Relaxed structures: amorphous Zn39Si29W20Sn12 oxide

A learned potential made each cell by melting and quenching, and DFT then relaxed it at 0 K.

A cell of the glass, with its volume free (O63Si10Sn4W7Zn14), relaxed in r2SCAN+rVV10:
98
Lattice="11.019 0 0 0 11.019 0 0 0 11.019" pbc="T T T"
O 2.21 1.12 0.098
O 4.783 6.221 0.191
Zn 6.884 4.198 0.277
W 3.266 7.11 0.798
O 3.753 8.798 0.822
Si 10.496 2.946 0.928
O 0.968 3.589 0.969
O 3.675 2.886 1.422
O 10.914 7.122 1.443
O 10.305 1.446 1.53
Zn 2.511 10.82 1.62
O 4.385 0.152 1.67
O 9.428 3.954 1.662
O 7.352 8.03 1.804
O 1.04 9.673 2.032
O 6.67 4.468 2.099
O 2.567 6.764 2.387
Zn 7.193 6.256 2.51
O 9.066 10.01 2.533
Sn 1.995 3.109 2.571
Sn 10.759 10.981 2.749
Zn 5.114 3.555 2.794
Zn 0.934 7.885 2.929
Si 7.704 9.214 2.918
O 1.661 1.165 2.956
O 6.483 10.271 3.013
Si 5.152 0.154 3.113
O 5.453 1.704 3.469
O 0.17 3.49 3.526
O 3.342 4.024 3.624
W 9.458 4.031 3.614
O 5.519 6.382 3.641
O 8.887 5.794 3.754
O 8.331 2.727 3.911
O 4.102 10.506 4.234
O 7.751 8.384 4.295
O 10.633 8.084 4.576
Zn 2.245 0.527 4.666
O 0.277 10.674 4.696
Zn 6.662 2.309 4.884
O 2.053 8.678 4.864
O 5.725 4.053 5.085
W 5.631 5.865 5.309
O 1.316 5.001 5.363
Si 0.561 9.178 5.381
Zn 2.99 3.924 5.487
Sn 8.897 7.322 5.471
O 9.811 4.129 5.558
Sn 3.824 9.156 5.827
O 2.424 2.16 5.912
O 6.864 0.896 6.031
O 7.3 6.056 5.955
O 5.229 7.67 5.96
O 3.874 5.528 6.216
O 2.668 10.714 6.498
W 0.083 4.884 6.618
O 10.17 6.448 6.85
O 0.28 9.219 6.966
O 5.285 9.955 7.023
Si 2.961 1.195 7.103
O 8.292 8.427 7.051
Si 5.85 0.479 7.157
O 4.547 1.469 7.253
O 3.035 7.914 7.35
Si 3.216 6.302 7.537
Zn 6.437 8.405 7.476
O 9.59 1.575 7.86
O 0.289 3.649 7.872
O 1.772 5.688 7.887
Zn 9.706 9.007 8.15
O 2.083 1.322 8.447
Zn 1.599 8.726 8.402
O 6.583 0.438 8.583
O 4.318 5.965 8.667
Zn 1.403 4.316 9.384
O 6.074 7.765 9.371
O 8.848 10.357 9.375
W 9.766 1.184 9.496
O 11.007 8.249 9.469
O 2.52 9.879 9.602
Si 1.899 0.319 9.726
O 3.118 3.519 9.701
O 6.733 5.208 9.744
Si 5.546 6.244 9.672
O 0.244 0.159 9.775
Si 7.4 0.005 9.855
O 4.326 0.748 9.869
O 10.941 5.323 10.137
O 10.246 2.775 10.328
O 8.107 1.351 10.459
O 1.98 6.951 10.635
O 8.833 7.103 10.594
W 3.988 2.322 10.7
W 10.595 6.956 10.713
O 5.681 2.808 10.75
Zn 7.299 8.212 10.896
O 6.63 10.053 10.857
Zn 4.696 10.211 10.909

A cell of the glass, with its volume free (O62Si10Sn4W7Zn13), relaxed in r2SCAN+rVV10:
96
Lattice="10.7482 0 0 0 10.7482 0 0 0 10.7482" pbc="T T T"
O 8.198 0.353 0.012
Si 9.88 0.7 0.153
O 4.025 9.669 0.254
O 9.563 2.295 0.351
Sn 7.121 2.234 0.611
Zn 3.964 0.746 0.88
O 5.209 6.652 0.882
O 10.476 7.189 1.05
O 7.1 9.017 1.106
O 1.286 3.721 1.277
O 10.519 10.707 1.421
Zn 1.592 7.604 1.475
Zn 9.005 4.605 1.735
W 6.582 7.289 1.701
O 7.474 3.463 2.047
O 4.23 1.859 2.422
O 7.649 6.028 2.438
Si 1.153 4.609 2.619
O 2.067 6.004 2.6
O 1.909 8.969 2.632
O 10.382 4.733 3.008
Si 10.52 10.7 3.042
O 6.683 0.975 3.108
O 4.744 5.098 3.206
O 5.912 7.978 3.225
O 3.981 10.267 3.34
O 9.352 0.978 3.501
O 1.27 0.538 3.59
Zn 6.884 4.51 3.71
O 10.311 9.262 3.707
Si 2.388 10.01 3.672
O 2.086 3.96 3.8
W 4.885 1.433 4.04
W 3.37 5.552 4.132
Si 7.879 0.613 4.155
O 5.724 2.971 4.529
O 7.778 9.772 4.45
O 3.666 7.295 4.594
Sn 4.963 8.923 4.668
Zn 1.672 2.274 4.791
O 8.525 4.321 4.874
O 3.418 1.696 5.051
O 5.438 0.004 5.286
O 6.237 5.718 5.332
O 2.55 9.655 5.288
Sn 9.3 8.827 5.351
O 7.904 1.46 5.554
O 0.359 5.821 5.611
O 8.463 7.086 5.594
O 0.154 2.918 5.682
O 3.583 4.719 5.728
W 9.992 4.446 5.836
Zn 5.407 4.121 6.084
Si 6.989 6.818 6.212
O 0.352 8.52 6.231
O 6.062 8.228 6.256
Si 1.597 9.512 6.623
O 8.748 9.713 7.05
O 1.055 0.22 7.094
Si 7.528 1.922 7.059
O 6.841 3.373 7.096
Zn 0.917 6.905 7.285
Zn 6.828 9.801 7.253
O 9.523 4.53 7.611
O 6.45 0.892 7.705
Zn 9.942 0.181 7.812
O 2.009 5.398 7.835
O 7.169 6.434 7.8
O 2.281 8.568 7.758
O 3.333 2.576 7.949
O 8.936 1.914 7.952
O 4.913 4.952 8.226
W 3.274 4.317 8.403
Zn 6.901 4.676 8.519
O 3.447 10.613 8.672
Zn 1.813 1.005 8.815
Zn 4.886 1.157 8.752
O 10.441 6.917 8.81
O 4.431 7.601 9.099
Zn 6.291 7.395 9.223
O 6.658 9.35 9.237
Sn 9.576 3.398 9.323
O 0.852 3.162 9.368
O 10.724 0.408 9.581
W 3.305 8.891 9.55
O 7.568 3.471 9.812
O 9.115 8.833 10.12
O 3.073 4.183 10.224
W 9.551 6.951 10.322
O 1.931 8.105 10.375
Si 7.696 9.542 10.44
O 5.477 1.534 10.587
O 9.605 5.036 10.58
O 7.638 6.789 10.599
O 2.411 1.612 10.715
Si 1.862 3.117 10.677

A cell of the glass, with its volume free (O65Si10Sn5W7Zn14), relaxed in r2SCAN+rVV10:
101
Lattice="10.9238 0 0 0 10.9238 0 0 0 10.9238" pbc="T T T"
Zn 8.171 0.282 0.026
O 3.551 7.378 0.026
O 7.377 2.036 0.199
O 1.007 8.053 0.209
O 10.09 10.551 0.163
Sn 4.284 5.439 0.252
O 5.054 3.56 0.42
Zn 3.047 10.862 0.466
O 4.81 0.769 0.622
O 1.487 3.325 0.596
O 8.621 4.445 0.637
O 9.977 2.129 0.702
Si 8.531 2.885 1.039
Si 10.745 0.715 1.141
O 8.412 8.015 1.102
O 1.449 0.801 1.163
Zn 4.926 8.32 1.175
O 5.649 6.257 1.405
Zn 8.763 6.133 1.568
O 10.748 6.305 1.732
Zn 0.88 4.737 1.809
O 2.849 5.443 1.771
Si 0.606 7.734 1.78
O 7.768 10.484 1.85
O 3.454 9.574 2.047
Si 7.73 8.922 2.254
O 10.715 8.982 2.319
Zn 1.922 2.234 2.47
O 8.341 2.7 2.648
O 6.228 8.44 2.615
O 10.4 0.702 2.797
O 1.865 7.591 2.808
O 5.821 1.624 3.031
O 3.441 3.268 3.047
Zn 7.57 0.942 3.149
Si 2.805 6.31 3.16
O 0.591 3.553 3.339
O 8.03 6.118 3.386
Sn 6.038 6.421 3.383
O 3.022 0.866 3.572
O 8.529 8.832 3.728
Zn 9.868 2.458 3.807
O 4.147 6.923 3.768
W 3.031 10.056 3.756
W 4.938 2.879 3.902
O 5.803 4.457 3.998
Sn 10.248 9.976 3.979
O 2.059 5.418 4.279
O 1.32 9.959 4.392
O 10.353 6.196 4.683
O 8.72 0.553 4.754
O 4.499 9.873 4.78
W 0.439 4.792 5.094
Sn 8.524 7.206 5.053
O 6.498 7.292 5.191
O 4.754 2.193 5.531
O 10.256 3.433 5.468
O 10.009 8.985 5.753
Zn 4.886 8.077 5.963
O 2.835 8.287 6.085
Zn 5.06 0.346 6.228
Si 8.114 0.593 6.317
O 7.655 2.119 6.6
O 6.813 10.597 6.578
O 1.165 5.135 6.702
O 6.715 4.538 6.945
O 4.394 6.233 6.859
Zn 2.35 6.624 6.933
O 8.871 6.554 6.88
O 3.328 0.386 7.052
O 9.351 0.125 7.246
Si 10.296 9.728 7.222
O 3.814 3.714 7.471
O 0.85 10.183 7.521
O 4.797 9.156 7.738
Sn 2.706 9.525 7.681
Zn 2.879 2.023 7.762
Si 7.427 3.228 7.752
W 5.095 4.876 7.782
O 7.137 8.162 7.984
Si 8.592 7.47 8.178
O 9.808 8.61 8.305
O 1.225 2.675 8.539
O 8.749 3.532 8.532
O 2.107 7.654 8.637
O 6.11 3.019 8.745
W 6.245 9.625 8.904
O 5.832 0.492 9.127
O 5.377 5.587 9.416
O 3.652 2.115 9.626
O 8.753 6.809 9.628
O 7.961 9.928 9.586
Zn 9.029 4.939 9.682
O 2.876 4.958 9.721
W 1.417 3.899 9.815
O 0.084 5.025 9.775
O 2.718 9.709 9.872
Si 2.337 8.124 10.172
W 5.267 2.026 10.35
O 5.606 8.995 10.4
Zn 9.444 8.742 10.485

A cell of the glass, with its volume free (O65Si11Sn4W7Zn14), relaxed in r2SCAN+rVV10:
101
Lattice="11.0045 0 0 0 11.0045 0 0 0 11.0045" pbc="T T T"
O 5.867 10.79 0.281
Si 5.759 5.765 0.386
O 6.29 7.315 0.598
O 7.859 1.125 0.838
Zn 5.395 8.968 0.84
O 7.172 5.1 0.91
O 4.049 1.553 1.009
W 5.88 1.719 1.241
O 4.459 5.453 1.326
Zn 3.421 3.734 1.413
W 8.232 6.681 1.447
O 0.688 7.373 1.364
O 1.334 1.53 1.463
O 0.763 4.387 1.923
O 3.955 9.608 1.913
O 8.207 8.337 1.969
Zn 2.984 0.331 2.143
O 5.845 3.25 2.139
O 9.633 2.376 2.293
W 0.347 2.688 2.383
O 9.501 5.838 2.443
O 9.788 10.465 2.555
Zn 8.383 0.75 2.741
O 6.333 0.734 2.776
O 1.585 9.901 2.825
Sn 0.43 6.218 2.957
O 7.069 6.26 3.175
O 3.093 3.826 3.283
Zn 3.986 5.622 3.315
O 2.377 6.759 3.38
Sn 3.161 8.574 3.355
Zn 6.768 4.352 3.471
W 10.965 9.685 3.597
O 4.932 7.66 3.731
O 3.613 0.955 3.933
O 10.727 7.949 3.896
O 0.786 2.309 4.098
Zn 5.486 1.366 4.512
W 6.549 7.357 4.627
O 7.201 9.007 4.613
O 8.506 0.853 4.704
Sn 2.701 2.495 4.728
O 6.875 2.867 4.733
O 0.276 5.262 4.667
O 5.431 5.257 4.714
O 9.396 3.443 5.076
O 3.029 9.225 5.206
O 0.113 10.473 5.168
Si 8.263 2.323 5.36
O 8.093 6.534 5.421
O 4.243 3.076 5.8
Si 10.495 4.427 5.758
Zn 7.588 10.487 5.808
Si 4.764 4.591 6.049
Zn 1.883 10.478 6.139
O 5.794 0.392 6.228
O 3.434 5.568 6.201
O 2.039 1.413 6.44
O 5.817 7.42 6.359
Zn 4.343 8.642 6.432
O 0.63 3.553 6.531
O 10.09 7.921 6.577
Si 8.981 6.701 6.744
O 9.753 5.291 6.931
O 8.249 2.017 6.971
O 5.729 4.569 7.346
O 1.225 6.649 7.317
Si 0.934 2.205 7.358
O 8.754 10.39 7.393
Si 2.767 6.213 7.522
O 10.704 1.212 7.586
Si 0.385 8.015 7.575
O 1.404 9.277 7.631
Si 5.135 0.428 7.733
O 4.025 10.189 7.711
Si 9.128 0.927 7.809
O 3.586 7.557 7.93
O 8.018 7.107 8.003
Zn 6.25 6.285 8.179
O 4.477 1.756 8.425
O 2.862 5.027 8.611
Zn 8.765 8.793 8.664
O 6.386 10.996 8.706
O 1.481 2.719 8.795
Zn 5.455 3.483 9.027
O 10.572 7.98 9.002
W 3.01 9.149 9.231
O 8.755 1.181 9.362
Si 1.916 4.125 9.563
O 5.564 5.373 9.813
O 2.555 10.75 9.908
Zn 3.256 1.538 10.027
O 1.931 7.942 10.019
O 4.511 8.815 10.045
O 0.689 5.023 10.073
W 7.407 0.191 10.283
O 8.214 9.63 10.302
O 6.206 2.29 10.481
O 2.917 3.422 10.629
Sn 0.205 6.882 10.572
O 9.231 6.732 10.905

A cell of the glass, with its volume free (O63Si10Sn4W7Zn14), relaxed in r2SCAN+rVV10:
98
Lattice="10.6802 0 0 0 10.6802 0 0 0 10.6802" pbc="T T T"
O 6.62 2.291 0.145
Zn 8.86 4.917 0.221
O 3.803 1.104 0.308
W 6.157 6.69 0.431
Si 10.274 9.781 0.432
O 9.727 0.587 0.594
O 0.362 7.047 0.945
O 0.22 4.372 0.999
O 3.098 8.952 0.968
Sn 10.437 2.358 1.089
O 3.018 3.456 1.121
O 7.262 5.12 1.227
O 7.316 7.986 1.677
Zn 7.014 3.277 1.77
O 5.425 10.013 1.804
O 10.578 9.296 1.971
O 5.076 7.11 2.118
Zn 4.504 1.001 2.161
O 2.575 6.038 2.361
O 8.878 2.689 2.456
Zn 1.714 4.307 2.552
W 0.344 7.442 2.72
O 1.022 2.431 2.785
O 4.841 4.647 2.763
O 5.743 2.285 2.915
Si 4.092 6.08 2.904
W 6.515 8.992 2.931
Zn 3.177 9.242 2.937
O 2.794 0.461 3.036
O 7.727 10.221 3.212
O 0.013 5.673 3.256
O 9.457 7.794 3.525
Si 4.852 3.354 3.728
Zn 9.575 9.85 3.691
Si 2.122 1.71 3.806
O 1.632 8.188 3.758
O 3.362 2.797 3.918
Si 9.121 2.336 4.064
O 9.941 0.962 4.245
O 4.808 9.407 4.212
O 6.864 7.92 4.438
O 4.149 6.373 4.536
O 9.72 3.747 4.766
O 1.538 4.454 4.777
Si 0.047 5.02 4.778
O 7.771 2.262 4.966
O 5.441 3.866 5.169
O 1.637 1.449 5.319
Zn 8.716 7.44 5.451
O 7.514 5.825 5.624
Sn 5.78 6.715 5.738
O 10.15 9.052 5.655
Zn 7.666 3.983 5.786
Zn 2.792 5.429 5.769
O 10.428 6.239 5.814
Si 5.171 9.676 5.856
O 6.603 10.339 5.941
Zn 0.219 0.239 5.987
Zn 7.763 0.936 6.486
Sn 0.923 7.945 6.531
O 4.034 10.569 6.616
O 3.351 3.747 6.723
O 5.088 8.254 6.666
Si 4.932 3.864 6.769
Zn 1.983 2.472 6.936
O 2.445 6.803 6.996
O 1.594 9.816 7.05
O 9.676 1.245 7.114
O 5.116 5.439 7.263
O 5.991 2.805 7.358
O 8.559 4.003 7.545
O 8.205 7.828 7.545
O 0.466 3.272 7.844
Si 2.915 10.461 7.79
W 9.51 2.73 8.272
O 0.047 7.838 8.331
O 2.642 1.274 8.354
O 7.786 1.607 8.491
Zn 3.643 5.922 8.684
W 9.082 7.529 9.027
O 5.543 0.271 9.134
O 3.246 9.452 9.068
W 6.091 1.928 9.178
O 4.522 3.025 9.274
O 2.407 4.444 9.418
O 9.945 5.796 9.483
O 2.349 7.132 9.814
O 7.672 6.587 9.913
O 9.306 3.059 10.112
O 9.121 8.931 10.245
O 0.931 9.535 10.24
W 2.947 2.566 10.295
Sn 1.098 5.616 10.322
O 4.94 5.686 10.322
O 5.692 8.187 10.296
Si 2.336 8.723 10.257
O 1.196 2.043 10.385
Zn 4.761 9.863 10.605

A cell of the glass, with its volume free (O62Si10Sn4W7Zn13), relaxed in r2SCAN+rVV10:
96
Lattice="10.8037 0 0 0 10.8037 0 0 0 10.8037" pbc="T T T"
O 1.27 1.301 0.115
O 2.553 9.528 0.086
O 4.76 7.642 0.427
O 5.145 3.603 0.47
Zn 5.596 5.667 0.462
O 7.409 6.085 0.813
W 5.758 9.117 0.83
O 7.445 8.678 0.93
O 3.691 1.055 0.972
Zn 0.036 5.775 1.102
W 1.767 10.766 1.182
O 0.392 3.869 1.308
O 1.812 6.723 1.258
O 0.182 10.027 1.488
W 4.415 2.469 1.719
O 8.031 4 2.199
Si 8.114 5.637 2.194
O 4.885 5.543 2.266
O 9.545 6.276 2.382
O 5.339 9.8 2.455
Zn 10.004 0.376 2.746
O 3.099 3.183 2.651
O 8.478 1.463 2.83
Si 2.071 6.726 2.845
O 2.673 10.194 2.833
O 1.018 1.353 2.854
O 5.609 1.866 2.86
Sn 1.021 3.379 3.113
O 3.549 7.33 3.291
Si 8.557 3.02 3.375
O 1.872 5.26 3.489
O 7.14 6.026 3.538
O 1.055 7.667 3.686
W 5.342 6.251 3.834
O 8.291 8.741 3.808
O 9.995 3.478 3.915
Sn 4.061 9.277 3.983
Zn 6.82 1.086 4.116
Zn 1.575 0.096 4.384
O 10.56 10.163 4.368
O 7.463 2.992 4.619
O 5.454 7.952 4.599
O 4.672 5.023 4.935
O 4.843 0.076 5.037
O 1.675 3.353 5.138
W 9.088 9.323 5.196
O 8.277 0.343 5.344
Zn 2.753 4.916 5.264
Si 1.27 8.011 5.25
O 2.421 9.182 5.316
O 10.698 1.599 5.794
O 2.467 1.012 5.916
O 10.605 8.191 5.916
Zn 7.257 4.049 6.149
O 2 6.777 6.095
Si 1.364 2.165 6.185
Si 9.262 1.192 6.397
O 6.993 5.994 6.426
O 8.214 8.506 6.561
W 4.435 0.587 6.823
O 8.549 2.462 7.067
O 4.412 6.559 7.059
Zn 8.914 6.853 7.094
O 4.444 2.332 7.309
O 6.078 0.194 7.381
O 9.526 10.791 7.427
Si 2.881 6.566 7.496
O 2.58 4.943 7.599
O 9.958 5.436 7.628
O 1.332 2.637 7.722
O 3.51 10.368 7.926
W 6.129 6.419 8.033
O 6.675 4.016 8.052
O 5.866 8.152 8.318
Si 2.002 3.808 8.612
O 2.458 7.5 8.743
Zn 6.82 9.789 8.684
Zn 2.081 9.537 8.843
O 7.709 6.53 8.937
Sn 8.046 2.628 8.988
Sn 5.072 3.327 9.14
Si 9.716 10.509 9.052
Si 10.153 5.187 9.191
O 0.355 9.932 9.27
O 5.083 5.472 9.363
O 8.546 9.452 9.439
O 0.83 4.474 9.487
O 3.151 3.251 9.568
O 9.425 1.242 9.698
O 6.387 1.905 9.676
O 9.247 3.938 9.832
O 10.14 6.459 10.195
O 5.636 10.237 10.293
Zn 8.505 7.533 10.48
Zn 10.693 2.641 10.74
Zn 2.844 7.538 10.685
